Relaxed crystal structures

HfZrAu (I4mm), relaxed in r2SCAN:
{"group": "I4mm", "cell": {"a": 3.265, "c": 11.676}, "sites": [["Zr", "2a", 0, 0, 0.339], ["Hf", "2a", 0, 0, 0.6608], ["Au", "2a", 0, 0, 0.0096]]}

Zr3Os2Pt (P-3m1), relaxed in PBE:
{"group": "P-3m1", "cell": {"a": 4.678, "c": 5.723}, "sites": [["Pt", "1a", 0, 0, 0], ["Zr", "1b", 0, 0, 0.5], ["Os", "2d", "1/3", "2/3", 0.3339], ["Zr", "2d", "1/3", "2/3", 0.8276]]}

ZrZnGa (Cmmm), relaxed in r2SCAN:
{"group": "Cmmm", "cell": {"a": 12.854, "b": 4.001, "c": 4.05}, "sites": [["Zr", "4g", 0.3428, 0, 0], ["Ga", "4h", 0.1688, 0, 0.5], ["Zn", "2a", 0, 0, 0], ["Zn", "2c", 0.5, 0, 0.5]]}

ZrCuSi (P63/mmc), relaxed in PBE:
{"group": "P6_3/mmc", "cell": {"a": 4.017, "c": 6.847}, "sites": [["Zr", "2a", 0, 0, 0], ["Cu", "2c", "1/3", "2/3", 0.25], ["Si", "2d", "1/3", "2/3", 0.75]]}

ZrCuSi (P63/mmc), relaxed in r2SCAN:
{"group": "P6_3/mmc", "cell": {"a": 3.973, "c": 6.927}, "sites": [["Zr", "2a", 0, 0, 0], ["Cu", "2c", "1/3", "2/3", 0.25], ["Si", "2d", "1/3", "2/3", 0.75]]}

ScZrCd (I4mm), relaxed in r2SCAN:
{"group": "I4mm", "cell": {"a": 3.26, "c": 12.699}, "sites": [["Zr", "2a", 0, 0, 0.3366], ["Sc", "2a", 0, 0, 0.6688], ["Cd", "2a", 0, 0, 0.0044]]}

ScZrHg (I4mm), relaxed in PBE:
{"group": "I4mm", "cell": {"a": 3.29, "c": 12.447}, "sites": [["Zr", "2a", 0, 0, 0.3325], ["Sc", "2a", 0, 0, 0.6622], ["Hg", "2a", 0, 0, 0.0008]]}

ScZrZn (I4mm), relaxed in r2SCAN:
{"group": "I4mm", "cell": {"a": 3.21, "c": 11.835}, "sites": [["Zr", "2a", 0, 0, 0.3415], ["Sc", "2a", 0, 0, 0.6539], ["Zn", "2a", 0, 0, -0.0014]]}
